Relaxed structures: Sb(0001) on SrO(110) (rock salt structure)

The metal film is strained to fit the substrate, and the learned potential PET-MAD placed it. DFT then relaxed the substrate's upper half and the film's two nearest planes, with the rest of the film rigid.

The interface (30 O, 42 Sb and 30 Sr atoms), relaxed in r2SCAN+rVV10:
102
Lattice="-7.2695 0 0 -3.6347 -15.4208 0 0 0 29.926" pbc="T T F"
Sr -7.271 -10.281 5.5
Sr -3.636 -10.281 5.5
Sr -7.271 -5.141 5.5
Sr -3.636 -5.141 5.5
Sr -3.636 -0.001 5.5
Sr -0.001 -0.001 5.5
O -7.27 -12.851 5.587
O -3.635 -12.851 5.587
O -7.27 -7.711 5.587
O -3.635 -7.711 5.587
O -7.27 -2.571 5.587
O -3.635 -2.571 5.587
O -9.088 -10.281 7.137
O -5.453 -10.281 7.137
O -5.453 -5.14 7.137
O -1.819 -5.14 7.137
O -5.453 0 7.137
O -1.819 0 7.137
Sr -9.088 -12.851 7.178
Sr -5.453 -12.851 7.178
Sr -5.453 -7.711 7.178
Sr -1.818 -7.711 7.178
Sr -5.453 -2.57 7.178
Sr -1.818 -2.57 7.178
O -7.269 -12.851 9.046
O -3.635 -12.851 9.046
Sr -7.269 -10.281 9.046
Sr -3.635 -10.281 9.046
O -7.27 -7.71 9.046
O -3.635 -7.71 9.046
Sr -7.27 -5.14 9.046
Sr -3.635 -5.14 9.046
O -7.269 -2.57 9.046
O -3.635 -2.57 9.046
Sr -3.635 0 9.046
Sr 0 0 9.046
Sr -9.09 -12.85 10.802
Sr -1.829 -7.711 10.797
Sr -5.463 -2.568 10.797
O -9.099 -15.414 10.897
Sr -5.359 -12.85 10.904
O -9.099 -10.285 10.897
Sr -5.501 -7.713 10.919
O -5.443 -5.154 10.928
O -1.808 -5.125 10.928
Sr -1.865 -2.566 10.919
O -5.443 -10.279 10.954
O -1.807 0.001 10.954
O -7.245 -12.85 12.283
O -3.616 -7.703 12.379
O -7.25 -2.574 12.38
Sr -7.281 -15.189 12.642
Sr -7.283 -10.509 12.643
Sr -3.616 -10.103 12.71
O -7.438 -7.699 12.7
Sr -3.6 -5.291 12.682
Sr -7.235 -4.986 12.682
O -3.8 -2.58 12.697
Sr -7.248 -0.174 12.712
O -3.417 -12.847 12.814
Sb -8.669 -7.971 14.383
Sb -5.027 -2.298 14.38
Sb -9.441 -12.834 14.557
Sb -5.378 -6.257 15.405
Sb -1.741 -3.997 15.4
Sb -5.522 -14.958 15.479
Sb -5.524 -10.711 15.481
Sb -10.171 -15.013 16.448
Sb -2.904 -10.645 16.451
Sb -6.801 -8.415 16.618
Sb -3.162 -1.84 16.616
Sb -6.982 -12.837 16.786
Sb -2.871 -6.264 16.755
Sb -6.505 -3.989 16.754
Sb -7.678 -15.038 19.048
Sb -4.044 -12.835 19.048
Sb -7.678 -10.632 19.048
Sb -4.044 -8.429 19.048
Sb -7.678 -6.226 19.048
Sb -4.044 -4.023 19.048
Sb -7.678 -1.82 19.048
Sb -5.255 -15.038 20.558
Sb -8.89 -12.835 20.558
Sb -5.255 -10.632 20.558
Sb -8.89 -8.429 20.558
Sb -5.255 -6.226 20.558
Sb -1.621 -4.023 20.558
Sb -5.255 -1.82 20.558
Sb -10.102 -15.038 22.829
Sb -6.467 -12.835 22.829
Sb -2.832 -10.632 22.829
Sb -6.467 -8.43 22.829
Sb -2.832 -6.226 22.829
Sb -6.467 -4.024 22.829
Sb -2.832 -1.821 22.829
Sb -7.678 -15.038 24.34
Sb -4.044 -12.835 24.34
Sb -7.678 -10.632 24.34
Sb -4.044 -8.429 24.34
Sb -7.678 -6.226 24.34
Sb -4.044 -4.023 24.34
Sb -7.678 -1.82 24.34

The substrate's slab alone (30 O and 30 Sr atoms), relaxed in r2SCAN+rVV10:
60
Lattice="-7.2695 0 0 -3.6347 -15.4208 0 0 0 29.926" pbc="T T F"
Sr -7.271 -10.281 5.5
Sr -3.636 -10.281 5.5
Sr -7.271 -5.141 5.5
Sr -3.636 -5.141 5.5
Sr -3.636 -0.001 5.5
Sr -0.001 -0.001 5.5
O -7.27 -12.851 5.587
O -3.635 -12.851 5.587
O -7.27 -7.711 5.587
O -3.635 -7.711 5.587
O -7.27 -2.571 5.587
O -3.635 -2.571 5.587
O -9.088 -10.281 7.137
O -5.453 -10.281 7.137
O -5.453 -5.14 7.137
O -1.819 -5.14 7.137
O -5.453 0 7.137
O -1.819 0 7.137
Sr -9.088 -12.851 7.178
Sr -5.453 -12.851 7.178
Sr -5.453 -7.711 7.178
Sr -1.818 -7.711 7.178
Sr -5.453 -2.57 7.178
Sr -1.818 -2.57 7.178
O -7.269 -12.851 9.046
O -3.635 -12.851 9.046
Sr -7.269 -10.281 9.046
Sr -3.635 -10.281 9.046
O -7.27 -7.71 9.046
O -3.635 -7.71 9.046
Sr -7.27 -5.14 9.046
Sr -3.635 -5.14 9.046
O -7.269 -2.57 9.046
O -3.635 -2.57 9.046
Sr -3.635 0 9.046
Sr 0 0 9.046
Sr -9.087 -12.849 10.914
Sr -5.452 -12.849 10.914
Sr -5.452 -7.709 10.914
Sr -1.818 -7.709 10.914
Sr -5.452 -2.569 10.914
Sr -1.818 -2.569 10.914
O -9.088 -10.279 10.954
O -5.453 -10.279 10.954
O -5.453 -5.139 10.954
O -1.818 -5.139 10.954
O -5.453 0.001 10.954
O -1.818 0.001 10.954
O -7.27 -12.848 12.504
O -3.635 -12.848 12.504
O -7.27 -7.708 12.504
O -3.635 -7.708 12.504
O -7.27 -2.568 12.504
O -3.635 -2.568 12.504
Sr -7.27 -15.418 12.591
Sr -3.636 -15.418 12.591
Sr -7.27 -10.278 12.591
Sr -3.636 -10.278 12.591
Sr -7.27 -5.138 12.591
Sr -3.635 -5.138 12.591

The strained film alone (42 Sb atoms), relaxed in r2SCAN+rVV10:
42
Lattice="-7.2695 0 0 -3.6347 -15.4208 0 0 0 29.926" pbc="T T F"
Sb -4.125 -14.805 14.762
Sb -7.76 -12.602 14.762
Sb -4.125 -10.399 14.762
Sb -7.76 -8.196 14.762
Sb -4.125 -5.993 14.762
Sb -7.76 -3.79 14.762
Sb -4.125 -1.587 14.762
Sb -8.941 -14.805 16.285
Sb -5.306 -12.602 16.285
Sb -8.941 -10.399 16.285
Sb -5.306 -8.196 16.285
Sb -1.672 -5.993 16.285
Sb -5.306 -3.79 16.285
Sb -1.672 -1.587 16.285
Sb -6.418 -14.809 18.641
Sb -10.053 -12.606 18.641
Sb -6.418 -10.403 18.641
Sb -2.784 -8.2 18.641
Sb -6.418 -5.997 18.641
Sb -2.784 -3.795 18.641
Sb -6.418 -1.592 18.641
Sb -3.995 -14.809 20.151
Sb -7.63 -12.606 20.151
Sb -3.995 -10.403 20.151
Sb -7.63 -8.2 20.151
Sb -3.995 -5.997 20.151
Sb -7.63 -3.795 20.151
Sb -3.995 -1.592 20.151
Sb -8.841 -14.809 22.422
Sb -5.207 -12.606 22.422
Sb -8.841 -10.403 22.422
Sb -5.207 -8.2 22.422
Sb -1.572 -5.998 22.422
Sb -5.207 -3.795 22.422
Sb -1.572 -1.592 22.422
Sb -6.418 -14.809 23.932
Sb -10.053 -12.606 23.932
Sb -6.418 -10.403 23.932
Sb -2.784 -8.2 23.932
Sb -6.418 -5.997 23.932
Sb -2.784 -3.795 23.932
Sb -6.418 -1.592 23.932
